Relaxed surfaces of Pt3Mg2O10H4 (R-3)

Miller indices refer to the conventional cell with roughly a = 29.8 Å, c = 3.1 Å. A slab's termination, or an adsorbate's site, needn't be the most stable one. Unless it was free, the lattice is the bulk crystal's, which may come from another functional.

A (11-20) slab (12 H, 6 Mg, 30 O and 9 Pt atoms), relaxed in r2SCAN with the first 22 atoms held:
57
Lattice="3.123 0 0 1.041 17.1829 0 0 0 30.3262" pbc="T T F"
O 1.553 13.086 11.962
O 3.057 11.026 12.427
O 2.611 5.51 12.778
Pt 1.041 4.296 13.249
Pt 3.123 12.887 13.249
O 2.594 3.081 13.721
O 3.189 14.748 14.072
O 1.57 12.688 14.537
O 0.975 4.514 15.272
Pt 1.636 14.514 15.369
H 1.747 17.13 15.646
Pt 2.528 3.273 15.718
O 0.959 2.043 16.073
O 1.717 16.368 16.247
O 3.205 14.206 16.612
Mg 3.308 16.008 17.579
O 2.447 3.441 17.763
Mg 0.856 2.107 18.117
H 2.417 4.342 18.122
H 3.458 12.788 18.214
O 2.378 0.733 18.381
O 1.786 15.55 18.9
H 1.466 10.832 6.938
H 2.453 8.399 7.244
O 1.483 10.104 7.559
O 2.698 7.726 7.899
H 2.654 4.287 8.525
Mg 1.121 6.709 8.474
O 2.659 5.226 8.729
Mg 3.041 9.917 8.796
O 3.061 11.606 9.895
O 1.469 9.433 10.171
O 1.073 6.594 10.476
Pt 2.633 5.365 10.794
H 1.414 8.71 10.81
Pt 1.502 11.271 11.112
O 1.071 4.109 11.211
O 3.583 12.947 19.164
H 2.315 0.375 19.27
O 2.075 10.253 19.418
O 0.56 7.611 19.742
H 1.562 16.05 19.692
O 2.167 5.068 19.956
Mg 2.04 14.008 20.219
O 0.718 2.329 20.331
Pt 3.628 11.282 20.279
H 0.694 1.387 20.523
Pt 2.115 8.631 20.586
Pt 0.602 5.985 20.868
Mg 2.256 3.402 21.012
O 2.064 12.165 21.163
O 3.597 14.864 21.181
O 3.673 9.597 21.428
O 2.16 6.922 21.767
O 0.661 4.269 22.116
H 3.581 14.741 22.131
H 0.652 4.638 23.003

A (11-20) slab (24 H, 12 Mg, 60 O and 18 Pt atoms), relaxed in r2SCAN with the first 36 atoms held:
114
Lattice="3.123 0 0 1.041 17.1829 0 0 0 45.2071" pbc="T T F"
O 1.786 15.55 18.9
O 3.488 12.927 19.174
H 2.387 0.823 19.339
H 1.777 16.424 19.302
O 2.016 10.234 19.489
O 0.529 7.576 19.874
O 0.745 2.366 20.171
O 2.164 5.02 20.151
Mg 1.897 13.901 20.152
Pt 3.569 11.24 20.341
H 0.736 1.581 20.727
Pt 2.082 8.591 20.69
H 3.428 15.602 20.653
Pt 0.595 5.942 21.039
Mg 2.267 3.282 21.228
O 2 12.163 21.229
O 3.419 14.817 21.209
O 3.635 9.607 21.506
O 2.148 6.949 21.89
H 1.777 16.36 22.041
H 2.387 0.759 22.078
O 0.676 4.255 22.206
O 2.378 1.633 22.479
O 1.786 16.45 22.999
H 0.706 4.395 23.166
H 1.747 12.841 23.258
Mg 3.308 15.076 23.263
O 1.717 13.742 23.617
Mg 0.856 1.175 23.801
O 0.959 2.977 24.768
O 2.447 0.815 25.133
O 3.205 15.139 25.307
H 2.417 0.053 25.734
Pt 1.636 13.91 25.662
Pt 2.528 2.669 26.011
O 3.189 12.669 26.107
H 1.529 10.922 6.812
H 2.411 8.497 7.236
O 1.552 10.231 7.473
O 2.675 7.844 7.905
Mg 1.088 6.85 8.541
H 2.587 4.448 8.686
Mg 3.113 10.047 8.705
O 2.599 5.396 8.848
O 3.162 11.735 9.819
O 1.552 9.566 10.082
O 0.99 6.825 10.556
H 1.464 8.841 10.718
Pt 2.547 5.598 10.91
Pt 1.603 11.384 11.03
O 0.982 4.348 11.313
O 1.647 13.178 11.936
O 3.172 11.11 12.333
O 2.506 5.738 12.907
Pt 3.213 12.938 13.209
Pt 0.939 4.506 13.349
O 2.495 3.279 13.771
O 3.255 14.786 14.083
O 1.658 12.713 14.501
O 0.898 4.65 15.371
Pt 1.699 14.517 15.368
H 1.763 17.12 15.637
Pt 2.453 3.391 15.779
O 0.887 2.152 16.083
O 1.75 16.378 16.258
O 3.265 14.199 16.614
Mg 3.326 15.998 17.575
O 2.404 3.467 17.818
Mg 0.825 2.111 18.128
H 2.364 4.348 18.231
H 3.466 12.798 18.21
O 2.361 0.74 18.38
O 2.595 4.495 26.834
O 0.975 2.434 27.307
O 1.569 14.103 27.66
Pt 1.043 4.302 28.123
Pt 3.122 12.891 28.131
O 1.551 11.678 28.609
O 1.111 6.166 28.927
O 2.613 4.108 29.41
Pt 2.681 5.944 30.229
O 3.055 13.112 30.157
H 2.792 8.539 30.444
Pt 1.484 11.871 30.601
O 3.039 10.646 30.954
O 2.765 7.805 31.075
O 1.127 5.654 31.47
Mg 1.244 7.464 32.447
O 1.4 12.048 32.659
Mg 2.919 10.666 32.983
H 1.364 12.973 32.952
H 1.464 4.407 33.077
O 1.333 9.405 33.276
O 2.848 7.046 33.69
O 1.541 4.521 34.04
H 1.285 9.044 34.164
O 3.147 1.816 34.258
H 2.652 7.571 34.473
O 2.666 16.348 34.567
O 1.143 13.795 34.778
Pt 1.579 2.835 35.127
Mg 3.108 5.552 35.084
O 2.81 10.992 35.205
Pt 0.058 0.18 35.414
H 2.794 10.07 35.475
Pt 2.702 14.712 35.685
Mg 1.227 12.112 35.809
O 3.138 3.712 36.023
O 1.541 6.476 36
O 1.616 1.144 36.26
O 1.137 15.653 36.584
O 2.754 12.996 36.919
H 1.521 6.42 36.957
H 2.743 13.359 37.809

A (6-4-21) slab (48 H, 24 Mg, 120 O and 36 Pt atoms), relaxed in r2SCAN with the first 92 atoms held:
228
Lattice="17.3086 0 0 7.5273 17.5484 0 0 0 25.9424" pbc="T T F"
Mg 17.996 4.807 10.848
H 15.452 1.124 10.895
O 6.64 2.591 10.909
Mg 2.985 1.858 10.986
O 16.115 3.946 10.985
H 16.695 7.196 11.023
O 3.774 8.512 11.038
Pt 19.279 7.655 11.237
Mg 9.516 15.951 11.327
H 3.902 4.395 11.387
O 17.448 6.75 11.445
H 16.028 3.124 11.476
O 5.228 11.268 11.466
Pt 10.849 13.228 11.496
O 20.317 17.279 11.457
O 4.723 1.002 11.647
Pt 8.279 1.643 11.657
O 11.834 2.285 11.666
Pt 12.042 10.417 11.657
Pt 20.697 10.417 11.657
H 0.53 0.163 11.837
Pt 13.236 7.607 11.818
O 18.857 9.566 11.847
O 3.768 3.556 11.857
O 6.637 14.084 11.869
H 20.182 16.44 11.926
Mg 14.568 4.884 11.987
Pt 22.115 13.179 12.076
Mg 13.572 1.428 12.328
O 20.31 12.323 12.276
H 7.39 13.639 12.291
O 7.969 16.889 12.328
O 9.918 0.695 12.405
H 1.106 2.163 12.418
O 9.441 14.268 12.49
Mg 23.397 16.028 12.465
Pt 5.452 2.631 12.579
O 9.1 3.217 12.635
O 10.65 11.557 12.59
O 21.621 15.039 12.707
O 1.884 1.746 12.8
O 11.818 8.723 12.762
H 16.091 0.805 12.935
O 18.268 4.516 12.877
H 11.547 16.919 12.866
H 17.399 4.124 13.008
O 13.06 5.905 12.952
O 10.649 16.573 12.99
O 15.222 0.414 13.066
O 14.298 3.184 13.142
H 12.162 5.559 13.076
O 19.397 7.439 13.235
O 11.891 13.755 13.18
O 7.082 1.713 13.307
Pt 10.73 2.299 13.364
O 13.059 10.921 13.352
H 15.076 2.767 13.524
O 6.264 4.234 13.538
Mg 17.621 6.45 13.477
O 14.268 8.21 13.452
Mg 2.61 3.502 13.615
O 15.74 5.589 13.614
H 16.319 8.839 13.652
O 20.707 10.155 13.667
Pt 18.903 9.299 13.866
Mg 1.613 0.046 13.956
H 3.527 6.038 14.016
O 12.414 1.374 14.086
H 15.652 4.767 14.106
O 17.072 8.394 14.074
O 22.161 12.912 14.095
Pt 10.473 14.871 14.125
O 4.348 2.645 14.276
Pt 7.903 3.286 14.286
O 11.458 3.928 14.295
Pt 11.667 12.061 14.286
Pt 20.321 12.061 14.286
Pt 12.86 9.25 14.447
H 17.463 1.806 14.466
O 3.392 5.199 14.486
O 18.481 11.21 14.476
O 23.57 15.728 14.498
H 12.279 0.535 14.555
Mg 14.193 6.527 14.616
Pt 21.739 14.823 14.706
O 19.935 13.966 14.905
H 7.014 15.282 14.92
O 17.375 0.983 14.957
O 9.542 2.338 15.034
Mg 13.196 3.071 14.957
H 18.039 3.806 15.047
Mg 15.494 0.123 15.094
H 1.667 1.07 6.66
H 10.276 15.83 6.66
H 12.136 13.177 7.201
H 21.401 16.015 7.218
O 2.007 1.392 7.497
O 17.265 17.297 7.506
O 2.783 4.45 7.571
O 10.143 15.949 7.601
Pt 19.121 17.117 7.622
O 11.303 13.076 7.668
O 21.085 16.704 7.805
H 16.572 1.67 7.851
O 12.395 10.262 7.89
Mg 18.618 3.153 8.134
O 14.529 4.676 8.062
O 13.567 7.439 8.083
H 17.25 5.585 8.323
O 4.123 6.971 8.265
Mg 3.239 0.105 8.426
O 16.706 2.439 8.408
O 7.087 1.076 8.455
H 4.399 2.613 8.624
Pt 19.772 5.958 8.586
O 5.529 9.693 8.674
Mg 10.111 14.319 8.717
O 17.897 5.064 8.812
Pt 11.29 11.47 8.881
H 8.389 15.839 8.906
Pt 8.651 0.039 9.033
Pt 12.44 8.641 9.031
Pt 3.839 8.704 9.012
O 12.156 0.704 9.104
O 7 12.392 9.101
O 4.174 1.858 9.183
Pt 13.656 5.824 9.212
O 19.293 7.884 9.227
Mg 15.098 3.191 9.322
O 12.433 16.924 9.317
H 7.81 11.927 9.357
Pt 5.26 11.426 9.463
O 8.365 15.139 9.571
O 20.731 10.641 9.663
Mg 21.421 17.261 9.709
H 1.336 0.416 9.758
O 9.879 12.629 9.832
Pt 5.822 0.92 9.926
Mg 6.596 14.231 9.871
O 9.461 1.587 10.036
O 11.045 9.846 10.012
O 17.59 16.642 10.017
H 23.845 16.686 10.005
H 17.923 2.477 10.088
O 22.098 13.342 10.075
O 2.151 0.129 10.184
O 1.449 2.952 10.217
O 12.23 6.989 10.18
H 11.904 15.421 10.297
O 23.065 16.196 10.285
O 14.669 1.462 10.443
O 13.542 4.131 10.393
O 11.046 14.95 10.404
H 12.644 3.782 10.516
O 12.239 12.107 10.544
O 19.795 5.847 10.58
O 7.454 0.059 10.708
Pt 11.064 0.629 10.747
O 13.405 9.269 10.717
O 14.607 6.577 10.81
O 9.102 15.901 15.132
Pt 5.117 4.301 15.196
O 8.728 4.87 15.235
O 10.304 13.209 15.225
H 3.538 1.147 15.426
O 11.47 10.371 15.398
O 21.223 16.632 15.362
O 2.639 0.799 15.55
O 1.512 3.468 15.499
O 12.662 7.528 15.538
H 11.805 7.057 15.646
O 14.733 1.978 15.726
O 17.953 6.283 15.657
O 14.03 4.8 15.758
O 11.479 15.489 15.763
H 15.567 2.453 15.854
O 6.721 3.343 15.906
O 6.119 5.836 15.926
H 17.172 5.792 15.938
O 18.92 9.136 15.867
O 12.664 12.632 15.931
Pt 10.36 4.01 16.016
Mg 17.112 8.247 16.072
O 13.83 9.85 16.111
H 14.846 4.514 16.184
Mg 2.288 5.217 16.234
O 20.287 11.837 16.279
O 15.344 7.339 16.372
Pt 18.449 11.053 16.479
Mg 1.084 1.738 16.621
O 11.276 5.554 16.625
H 15.899 10.551 16.585
O 21.725 14.594 16.716
Pt 10.053 16.654 16.73
O 12.007 3.072 16.759
O 4.025 4.225 16.839
O 16.709 10.086 16.842
Pt 7.531 4.891 16.909
Pt 11.269 13.837 16.912
Pt 19.87 13.774 16.931
H 15.32 6.639 17.037
Pt 12.419 11.008 17.062
O 23.121 17.414 17.13
Mg 13.598 8.159 17.226
H 11.782 2.317 17.319
O 18.18 12.785 17.268
Pt 21.245 16.52 17.356
O 16.784 2.49 17.534
O 9.095 3.854 17.487
Mg 12.942 4.824 17.516
H 23.767 16.893 17.62
O 19.586 15.507 17.678
Mg 14.872 1.777 17.808
O 1.652 0.254 17.881
O 10.142 15.039 17.86
H 16.918 3.259 18.092
O 2.624 5.774 18.137
O 11.314 12.216 18.052
Pt 4.588 5.361 18.32
O 13.566 6.529 18.342
O 12.405 9.402 18.275
O 13.399 0.479 18.372
O 14.174 3.538 18.446
O 6.444 5.181 18.436
H 19.617 6.463 18.724
H 11.573 9.301 18.742
H 14.515 3.859 19.282
H 13.433 6.648 19.282

A (7-3-41) slab (60 H, 30 Mg, 150 O and 45 Pt atoms), relaxed in r2SCAN with the first 125 atoms held:
285
Lattice="17.2144 0 0 -7.9462 18.452 0 0 0 28.7442" pbc="T T F"
H -0.588 3.397 11.528
Pt -4.715 13.974 11.482
Pt 11.436 1.423 11.711
Pt 6.156 2.263 11.677
Pt -3.784 11.069 11.694
H 0.966 0.29 11.86
Pt -2.854 8.164 11.907
Mg -1.777 5.332 12.101
O 7.783 1.227 12.233
H 1.812 2.251 12.188
O 13.115 0.374 12.254
O 12.45 3.023 12.392
O 7.255 3.831 12.375
O 3.407 7.435 12.424
O 5.021 10.019 12.439
O 6.779 12.627 12.427
O 8.496 15.297 12.392
H -3.466 17.652 12.432
O -7.07 17.967 12.424
O 2.596 1.78 12.486
O 1.962 4.632 12.471
O -5.849 15.222 12.582
O -4.903 12.409 12.725
H 9.258 14.803 12.734
O -4.364 17.412 12.713
H 1.09 4.344 12.758
H 5.027 18.038 12.804
Mg 14.179 2.032 12.862
O -3.382 14.497 12.948
Pt 6.64 14.608 12.936
Mg 8.233 17.323 12.902
Pt 8.89 2.765 12.951
Mg 3.602 3.498 13.041
Mg 1.602 6.659 13
Pt 3.195 9.374 12.967
O -3.998 9.485 12.954
Pt 4.917 11.991 12.951
H 16.691 1.185 13.145
H 4.807 5.943 13.098
O 14.199 6.569 13.19
H 0.577 9.179 13.168
O -2.477 11.572 13.178
O -1.531 8.76 13.32
O 15.819 0.898 13.432
O 15.185 3.75 13.417
O 10.526 1.699 13.528
O 5.331 2.507 13.51
O -0.309 6.014 13.479
H 13.301 6.33 13.47
O 1.339 8.685 13.511
O 3.056 11.355 13.475
O 4.814 13.963 13.464
O 6.428 16.547 13.479
O 4.666 5.156 13.649
H -1.245 3.279 13.715
O 9.998 4.303 13.669
Mg 2.344 0.198 13.802
H -0.399 5.24 14.042
Pt -4.526 15.817 13.995
Pt 11.625 3.266 14.225
Pt 6.345 4.107 14.191
Pt -3.595 12.912 14.208
H 1.154 2.133 14.374
Pt -2.665 10.007 14.421
Mg -1.588 7.175 14.615
O 7.972 3.07 14.747
H 2.001 4.094 14.702
O 13.304 2.217 14.768
H 4.669 1.043 14.946
O 1.065 1.359 14.938
O 12.639 4.866 14.906
O 7.443 5.674 14.889
O 3.596 9.278 14.938
O 6.968 14.47 14.941
O 8.685 17.14 14.906
O 2.785 3.623 15
O 2.151 6.475 14.985
O 5.21 11.862 14.953
O -5.66 17.065 15.096
O 3.771 0.804 15.227
O -4.714 14.253 15.239
H 9.447 16.646 15.248
H 13.162 1.43 15.318
H 1.279 6.187 15.272
Mg 16.368 0.714 15.416
Mg 14.368 3.875 15.376
Pt 6.829 16.451 15.45
Pt 9.079 4.608 15.465
Mg 1.791 8.502 15.514
Pt 3.384 11.217 15.481
O -3.809 11.328 15.468
Pt 5.106 13.834 15.465
O -3.193 16.34 15.462
Mg 3.791 5.341 15.555
H 4.996 7.786 15.612
H -0.335 3.029 15.659
O -2.827 8.413 15.704
H 0.766 11.022 15.682
O -2.288 13.415 15.692
O -1.342 10.603 15.834
O 16.007 2.741 15.946
O -1.84 5.593 15.931
O 10.715 3.542 16.042
O 5.519 4.35 16.024
O -0.12 7.857 15.993
H 13.49 8.173 15.984
O 1.528 10.528 16.025
O 3.245 13.198 15.989
O 5.003 15.806 15.978
O 6.617 18.39 15.993
H -1.056 5.122 16.229
O 10.187 6.146 16.183
O 4.855 6.999 16.163
Mg 2.533 2.041 16.316
Pt -4.337 17.661 16.509
H -0.21 7.083 16.556
Pt 11.813 5.109 16.739
Pt 6.534 5.95 16.705
Pt -3.407 14.756 16.722
H 1.343 3.976 16.888
Pt -2.476 11.851 16.935
Mg -1.4 9.018 17.129
H 2.19 5.937 17.216
O 13.492 4.06 17.282
O 8.161 4.913 17.261
H -5.772 16.276 6.599
H -4.127 13.522 7.102
O -5.768 16.502 7.529
Pt 0.706 18.015 7.453
O -1.101 18.383 7.527
O -4.917 13.513 7.649
O 2.437 17.267 7.569
H 4.529 1.77 7.782
O -4.03 10.624 7.948
O -3.161 7.681 8.203
O 14.686 4.789 8.331
Mg -4.613 17.781 8.359
O 4.228 1.15 8.451
O 9.541 0.865 8.658
Mg -5.75 14.926 8.842
O -2.915 17.01 8.844
H 1.867 2.846 8.85
Pt 3.318 18.27 8.939
Pt -4.871 12.01 8.987
H 9.851 16.599 8.971
O 5.044 17.261 9.134
Pt 13.234 9.094 9.2
Pt 5.994 0.258 9.281
H 4.884 16.327 9.316
Pt 14.106 6.172 9.463
O 3.129 5.728 9.634
H -3.115 16.421 9.614
H 1.475 0.333 9.694
Mg 15.089 3.501 9.737
O 9.877 16.013 9.737
O 7.015 1.941 9.837
O 1.883 2.87 9.811
O 4.788 8.211 9.826
O 6.506 10.811 9.79
O 8.271 13.365 9.774
O 12.327 1.194 9.942
H 9.066 12.845 9.965
O -5.631 18.4 9.958
O 11.209 13.335 10.054
O -0.412 17.859 10.07
O 12.137 10.496 10.265
O -4.535 15.567 10.261
Mg 13.923 0.023 10.418
Pt 4.79 10.031 10.431
O -3.611 12.638 10.424
Pt 6.516 12.621 10.442
Mg 8.141 15.288 10.413
H 8.426 17.664 10.392
Pt 8.675 0.933 10.45
Mg 3.375 1.666 10.471
H 4.663 4.071 10.531
Mg 1.535 4.741 10.453
Pt 3.099 7.408 10.452
O 13.02 7.571 10.514
H 0.493 7.294 10.614
O 15.03 1.755 10.657
O -2.701 9.71 10.65
O -1.797 6.91 10.777
O 7.618 17.366 10.824
H 15.899 1.398 10.861
O -0.532 4.142 10.91
O 13.972 4.639 10.879
O 6.313 14.625 10.941
O 5.086 0.688 11.022
O 1.178 6.73 10.995
O 2.917 9.427 10.957
O 4.661 12.051 10.953
O 2.392 18.374 10.963
O 4.482 3.317 11.112
O 9.836 2.498 11.162
H 13.088 4.391 11.209
Mg -5.804 16.757 11.251
O 7.765 7.439 17.139
O 16.788 0.527 17.442
H 4.74 3.021 17.433
O 1.211 3.194 17.437
O 12.842 6.675 17.371
O 3.728 11.151 17.446
O 7.146 16.285 17.45
O 2.4 8.335 17.535
O 5.385 13.695 17.467
O 2.504 0.437 17.613
O 2.977 5.497 17.555
O 3.838 2.774 17.695
O -4.507 16.096 17.745
H 0.315 0.019 17.803
H 13.314 3.296 17.849
Mg 14.608 5.702 17.931
O -3.047 18.271 17.949
Mg -0.679 2.587 17.971
Pt 9.261 6.524 17.979
Mg 3.992 7.216 18.006
H 1.599 8.044 17.985
Pt 3.538 13.054 18.007
O -3.624 13.165 17.962
Pt 5.301 15.644 17.992
Pt 7.002 18.257 17.98
H 0.93 12.896 18.141
O -2.667 10.273 18.21
Mg 1.959 10.333 18.168
O -2.132 15.325 18.179
O -1.658 7.423 18.442
O -1.244 12.491 18.385
O -1.117 4.52 18.547
O 10.929 5.483 18.542
O 5.65 6.037 18.483
O 10.478 8.003 18.52
O 0.037 9.736 18.5
H -3.588 10.117 18.454
O 1.682 12.418 18.524
O 5.197 17.588 18.536
O 14.718 1.694 18.576
H -0.229 4.912 18.56
O 3.457 15.032 18.589
H -0.791 7.183 18.788
Mg 2.544 3.939 18.886
Pt 3.733 1.181 19.007
Pt 12.066 7.094 19.13
Pt -3.266 16.727 19.234
H -0.03 9.175 19.287
Pt -2.426 13.789 19.435
O 8.341 6.879 19.643
Pt 6.538 7.236 19.734
O 4.707 8.01 19.68
O 13.691 5.947 19.767
Mg -1.212 10.972 19.796
O -0.287 2.401 19.974
O 1.182 4.913 19.975
O 3.841 12.972 19.979
O 5.582 15.508 19.973
O 7.296 18.139 19.978
O 12.892 8.382 20.145
H 4.491 8.867 20.076
O 2.553 10.32 20.104
O 3.125 2.48 20.167
O -4.131 18.092 20.234
H 0.393 1.861 20.391
H 13.416 5.265 20.39
H 1.466 5.714 20.421
Mg -2.401 7.616 20.408
Pt 15.046 1.688 20.544
O -3.234 15.176 20.466
Pt 5.447 17.508 20.547
Mg -0.724 4.414 20.613
Mg 2.001 12.214 20.553
Pt 3.756 14.898 20.562
H 2.066 9.722 20.674
O -2.598 12.259 20.71
O -1.438 9.257 20.832
O 0.173 11.772 21.037
H -3.515 12.128 20.967
O 13.381 0.861 21.186
O -1.17 6.253 21.226
O 3.805 16.708 21.265
O 2.111 14.153 21.402
O 15.015 3.284 21.468
H 1.446 14.823 21.584
H -1.099 9.439 21.71
H -0.308 12.271 21.699
H -0.653 6.601 21.955

A (7-3-41) slab (60 H, 30 Mg, 150 O and 45 Pt atoms), relaxed in r2SCAN with the first 125 atoms held:
285
Lattice="17.2144 0 0 -7.9462 18.452 0 0 0 28.7442" pbc="T T F"
H -0.588 3.397 11.528
Pt -4.715 13.974 11.482
Pt 11.436 1.423 11.711
Pt 6.156 2.263 11.677
Pt -3.784 11.069 11.694
H 0.966 0.29 11.86
Pt -2.854 8.164 11.907
Mg -1.777 5.332 12.101
O 7.783 1.227 12.233
H 1.812 2.251 12.188
O 13.115 0.374 12.254
O 12.45 3.023 12.392
O 7.255 3.831 12.375
O 3.407 7.435 12.424
O 5.021 10.019 12.439
O 6.779 12.627 12.427
O 8.496 15.297 12.392
H -3.466 17.652 12.432
O -7.07 17.967 12.424
O 2.596 1.78 12.486
O 1.962 4.632 12.471
O -5.849 15.222 12.582
O -4.903 12.409 12.725
H 9.258 14.803 12.734
O -4.364 17.412 12.713
H 1.09 4.344 12.758
H 5.027 18.038 12.804
Mg 14.179 2.032 12.862
O -3.382 14.497 12.948
Pt 6.64 14.608 12.936
Mg 8.233 17.323 12.902
Pt 8.89 2.765 12.951
Mg 3.602 3.498 13.041
Mg 1.602 6.659 13
Pt 3.195 9.374 12.967
O -3.998 9.485 12.954
Pt 4.917 11.991 12.951
H 16.691 1.185 13.145
H 4.807 5.943 13.098
O 14.199 6.569 13.19
H 0.577 9.179 13.168
O -2.477 11.572 13.178
O -1.531 8.76 13.32
O 15.819 0.898 13.432
O 15.185 3.75 13.417
O 10.526 1.699 13.528
O 5.331 2.507 13.51
O -0.309 6.014 13.479
H 13.301 6.33 13.47
O 1.339 8.685 13.511
O 3.056 11.355 13.475
O 4.814 13.963 13.464
O 6.428 16.547 13.479
O 4.666 5.156 13.649
H -1.245 3.279 13.715
O 9.998 4.303 13.669
Mg 2.344 0.198 13.802
H -0.399 5.24 14.042
Pt -4.526 15.817 13.995
Pt 11.625 3.266 14.225
Pt 6.345 4.107 14.191
Pt -3.595 12.912 14.208
H 1.154 2.133 14.374
Pt -2.665 10.007 14.421
Mg -1.588 7.175 14.615
O 7.972 3.07 14.747
H 2.001 4.094 14.702
O 13.304 2.217 14.768
H 4.669 1.043 14.946
O 1.065 1.359 14.938
O 12.639 4.866 14.906
O 7.443 5.674 14.889
O 3.596 9.278 14.938
O 6.968 14.47 14.941
O 8.685 17.14 14.906
O 2.785 3.623 15
O 2.151 6.475 14.985
O 5.21 11.862 14.953
O -5.66 17.065 15.096
O 3.771 0.804 15.227
O -4.714 14.253 15.239
H 9.447 16.646 15.248
H 13.162 1.43 15.318
H 1.279 6.187 15.272
Mg 16.368 0.714 15.416
Mg 14.368 3.875 15.376
Pt 6.829 16.451 15.45
Pt 9.079 4.608 15.465
Mg 1.791 8.502 15.514
Pt 3.384 11.217 15.481
O -3.809 11.328 15.468
Pt 5.106 13.834 15.465
O -3.193 16.34 15.462
Mg 3.791 5.341 15.555
H 4.996 7.786 15.612
H -0.335 3.029 15.659
O -2.827 8.413 15.704
H 0.766 11.022 15.682
O -2.288 13.415 15.692
O -1.342 10.603 15.834
O 16.007 2.741 15.946
O -1.84 5.593 15.931
O 10.715 3.542 16.042
O 5.519 4.35 16.024
O -0.12 7.857 15.993
H 13.49 8.173 15.984
O 1.528 10.528 16.025
O 3.245 13.198 15.989
O 5.003 15.806 15.978
O 6.617 18.39 15.993
H -1.056 5.122 16.229
O 10.187 6.146 16.183
O 4.855 6.999 16.163
Mg 2.533 2.041 16.316
Pt -4.337 17.661 16.509
H -0.21 7.083 16.556
Pt 11.813 5.109 16.739
Pt 6.534 5.95 16.705
Pt -3.407 14.756 16.722
H 1.343 3.976 16.888
Pt -2.476 11.851 16.935
Mg -1.4 9.018 17.129
H 2.19 5.937 17.216
O 13.492 4.06 17.282
O 8.161 4.913 17.261
H -5.731 16.287 6.606
H -4.136 13.517 7.098
O 2.639 17.952 7.059
Pt 0.8 18.323 7.317
O -5.738 16.502 7.539
O -1.029 18.437 7.529
O -4.924 13.507 7.647
H 4.547 1.75 7.779
O -4.04 10.62 7.951
H 5.414 17.207 7.958
O -3.169 7.677 8.205
O 14.68 4.787 8.336
Mg -4.562 17.752 8.39
Pt 11.473 0.322 8.539
O 4.257 1.134 8.458
O 5.412 18.022 8.464
O 9.586 1.025 8.686
Mg -5.748 14.927 8.84
O -2.844 16.999 8.824
H 1.867 2.835 8.85
Pt -4.874 12.009 8.987
H 9.856 16.604 8.972
Pt 13.232 9.091 9.202
Pt 6.045 0.265 9.275
Pt 14.1 6.167 9.467
O 3.124 5.734 9.627
H -3.001 16.408 9.593
H 1.499 0.318 9.677
Mg 15.092 3.494 9.738
O 9.877 16.011 9.732
O 7.016 1.963 9.831
O 1.895 2.865 9.81
O 4.786 8.211 9.825
O 6.498 10.815 9.784
O 8.272 13.363 9.769
O 12.354 1.264 9.987
H 9.067 12.843 9.959
O -0.349 17.88 10.038
O -5.612 18.39 9.963
O 11.21 13.334 10.053
Mg 13.936 0.058 10.335
O 12.136 10.495 10.266
O -4.533 15.564 10.26
Pt 4.79 10.031 10.431
O -3.612 12.637 10.423
Pt 6.519 12.622 10.444
Mg 8.143 15.287 10.413
H 8.372 17.663 10.35
Pt 8.716 0.955 10.466
Mg 3.391 1.659 10.467
H 4.67 4.063 10.525
Mg 1.536 4.734 10.452
Pt 3.097 7.408 10.451
O 13.018 7.571 10.517
H 0.494 7.292 10.611
O 15.052 1.761 10.678
O -2.701 9.711 10.65
O -1.8 6.91 10.776
O 7.582 17.346 10.801
H 15.921 1.406 10.884
O -0.527 4.143 10.911
O 13.974 4.635 10.881
O 6.323 14.612 10.945
O 5.105 0.678 11.016
O 1.179 6.73 10.995
O 2.918 9.427 10.957
O 4.664 12.051 10.953
O 4.483 3.316 11.112
O 2.32 18.416 11.142
O 9.85 2.524 11.176
H 13.097 4.375 11.225
Mg -5.8 16.757 11.251
O 7.747 7.444 17.166
O 16.788 0.527 17.442
H 4.739 3.022 17.431
O 1.211 3.194 17.438
O 12.84 6.675 17.365
O 3.727 11.153 17.446
O 2.403 8.337 17.535
O 5.385 13.696 17.467
O 7.145 16.286 17.45
O 2.505 0.437 17.614
O 2.977 5.499 17.557
O 3.839 2.773 17.696
O -4.507 16.096 17.745
H 0.313 0.018 17.804
H 13.312 3.296 17.849
Mg 14.606 5.703 17.93
O -3.047 18.27 17.95
Mg -0.68 2.589 17.97
Pt 9.261 6.516 17.98
Mg 3.998 7.218 18.012
H 1.605 8.038 17.987
Pt 3.537 13.055 18.007
O -3.625 13.165 17.962
Pt 5.3 15.646 17.991
Pt 7.003 18.258 17.98
H 0.93 12.899 18.137
O -2.667 10.274 18.209
Mg 1.959 10.333 18.17
O -2.132 15.325 18.18
O -1.661 7.426 18.443
O -1.245 12.491 18.385
O -1.119 4.522 18.549
O 10.94 5.474 18.548
O 5.648 6.027 18.477
O 10.482 7.994 18.476
O 0.035 9.739 18.501
H -3.589 10.117 18.455
O 1.68 12.421 18.522
O 5.197 17.59 18.537
O 14.718 1.694 18.577
H -0.232 4.915 18.559
O 3.455 15.034 18.588
H -0.796 7.183 18.793
Mg 2.544 3.943 18.885
Pt 3.734 1.181 19.007
Pt 12.068 7.104 19.12
Pt -3.267 16.725 19.233
H -0.027 9.174 19.285
Pt -2.428 13.787 19.435
O 8.335 6.802 19.655
Pt 6.535 7.207 19.742
O 4.699 7.99 19.699
O 13.687 5.959 19.769
Mg -1.211 10.972 19.796
O -0.288 2.402 19.973
O 1.181 4.914 19.977
O 3.837 12.976 19.979
O 5.58 15.51 19.973
O 7.297 18.14 19.978
O 12.883 8.397 20.14
H 4.491 8.844 20.103
O 2.545 10.328 20.106
O 3.121 2.478 20.165
O -4.132 18.091 20.233
H 0.394 1.864 20.391
H 13.401 5.277 20.386
H 1.469 5.713 20.423
Mg -2.409 7.624 20.409
Pt 15.046 1.688 20.544
O -3.239 15.175 20.465
Pt 5.447 17.509 20.547
Mg -0.725 4.418 20.613
Mg 1.995 12.22 20.552
Pt 3.753 14.902 20.561
H 2.068 9.724 20.679
O -2.603 12.258 20.708
O -1.441 9.261 20.835
O 0.165 11.784 21.035
H -3.522 12.124 20.959
O 13.381 0.861 21.187
O -1.175 6.258 21.224
O 3.803 16.713 21.261
O 2.106 14.159 21.399
O 15.018 3.281 21.472
H 1.443 14.831 21.58
H -1.107 9.442 21.715
H -0.316 12.28 21.699
H -0.653 6.609 21.947
